Relaxed point defects in MnPt5Ga (P4/mmm)

Each is one defect in a periodic cell, named by the atoms that it adds and removes. Nearby atoms may have rearranged, and its site needn't be the most stable one. Unless it was free, the lattice is the bulk crystal's, which may come from another functional.

One Mn vacancy (Ga8Mn7Pt40, net moment 30.4 μB), relaxed in r2SCAN:
55
Lattice="0 -7.806 7.2257 -7.806 0 7.2257 -15.612 -15.612 14.4515" pbc="T T T"
Pt -1.944 -3.902 5.191
Pt -3.902 -1.944 5.191
Mn -7.806 -7.806 7.226
Mn -3.905 -7.806 7.226
Pt -5.811 -5.811 7.226
Pt -1.996 -5.81 7.226
Mn -7.806 -3.905 7.226
Mn -3.903 -3.903 7.226
Pt -5.81 -1.996 7.226
Pt -7.806 -9.756 9.152
Pt -9.756 -7.806 9.152
Pt -5.856 -7.806 9.152
Pt -7.806 -5.856 9.152
Pt -3.904 -9.75 9.261
Pt -9.75 -3.904 9.261
Ga -9.69 -9.69 10.859
Ga -5.922 -9.69 10.859
Ga -9.69 -5.922 10.859
Ga -5.922 -5.922 10.859
Pt -9.75 -11.71 12.417
Pt -5.862 -11.71 12.417
Pt -11.71 -9.75 12.417
Pt -11.71 -5.862 12.417
Pt -7.806 -9.72 12.59
Pt -9.72 -7.806 12.59
Pt -5.892 -7.806 12.59
Pt -7.806 -5.892 12.59
Mn -11.707 -15.612 14.451
Pt -13.616 -13.616 14.451
Pt -9.801 -13.617 14.451
Mn -15.612 -11.707 14.451
Mn -11.709 -11.709 14.451
Pt -13.617 -9.801 14.451
Pt -9.802 -9.802 14.451
Pt -15.612 -17.526 16.313
Pt -17.526 -15.612 16.313
Pt -13.698 -15.612 16.313
Pt -15.612 -13.698 16.313
Pt -11.708 -17.556 16.486
Pt -11.708 -13.668 16.486
Pt -17.556 -11.708 16.486
Pt -13.668 -11.708 16.486
Ga -17.496 -17.496 18.044
Ga -13.728 -17.496 18.044
Ga -17.496 -13.728 18.044
Ga -13.728 -13.728 18.044
Pt -13.668 -19.514 19.642
Pt -19.514 -13.668 19.642
Pt -15.612 -17.562 19.751
Pt -17.562 -15.612 19.751
Pt -13.662 -15.612 19.751
Pt -15.612 -13.662 19.751
Pt -17.607 -17.607 21.677
Pt -19.516 -21.474 23.712
Pt -21.474 -19.516 23.712
